Relaxed point defects in Ti8GaC4 (I4/m)

Each is one defect in a periodic cell, named by the atoms that it adds and removes. Nearby atoms may have rearranged, and its site needn't be the most stable one. Unless it was free, the lattice is the bulk crystal's, which may come from another functional.

One interstitial Te atom (C20Ga5TeTi40), relaxed in r2SCAN with the lattice free:
66
Lattice="-0.0251 -10.6729 0 10.6984 0.0234 0 -5.3364 5.3247 7.8132" pbc="T T T"
Ti 1.996 -9.13 1.424
Ti 4.871 -8.967 1.39
C 6.98 -8.77 1.392
Ti 9.078 -8.65 1.419
C 1.802 -7.055 1.392
Ti 9.037 -5.754 1.392
Ga 6.496 -5.352 1.4
Ga 4.207 -5.306 1.398
Ti 1.667 -4.903 1.392
C 8.902 -3.603 1.393
Ti 1.625 -2.007 1.419
C 3.723 -1.888 1.392
Ti 5.832 -1.69 1.39
Ti 8.707 -1.528 1.424
Ti 6.966 -7.38 2.983
C -1.653 -7.247 2.954
Ti 0.419 -7.03 2.975
Ti 3.231 -7.012 3.006
Ti -0.414 -3.651 2.975
Ti 7.472 -3.645 3.006
C 1.658 -3.434 2.954
Ti 3.738 -3.277 2.983
C 7.27 -1.598 2.962
Ti 3.698 -0.448 2.952
Ti 7.03 0.464 2.952
C 3.458 1.613 2.962
Ga 0.015 -0.004 3.156
Ga 5.352 -5.329 4.288
C 1.846 -7.004 4.539
Ti -1.676 -5.782 4.512
Ti 1.681 -4.898 4.512
C -1.84 -3.677 4.539
Ti 1.589 -2.009 4.528
C 3.695 -1.858 4.533
Ti 5.8 -1.67 4.51
Ti -2.002 -1.565 4.543
Ti 2.033 1.557 4.543
Ti 4.929 1.685 4.51
C 7.034 1.873 4.533
Ti -1.559 2.001 4.528
Ti -3.319 -3.775 6.031
Ti 3.757 -3.309 6.046
Ti -3.726 3.301 6.045
Ti 3.349 3.767 6.031
Ti -0.437 -3.654 6.097
C 1.662 -3.463 6.066
C -3.481 -1.673 6.061
Ti 3.673 -0.435 6.094
Ga 0.015 -0.004 6.054
Ti -3.643 0.427 6.094
C 3.512 1.665 6.061
C -1.632 3.455 6.066
Ti 0.468 3.646 6.097
Te 5.352 -5.329 7.605
Ti 1.634 -4.879 7.647
C -1.925 -3.746 7.642
Ti 1.628 -2.05 7.617
C 3.718 -1.92 7.649
Ti -4.914 -1.665 7.625
Ti -2.102 -1.69 7.597
Ti 2.132 1.682 7.597
Ti 4.944 1.657 7.625
C -3.688 1.912 7.649
Ti -1.597 2.042 7.617
C 1.956 3.738 7.642
Ti -1.604 4.871 7.647
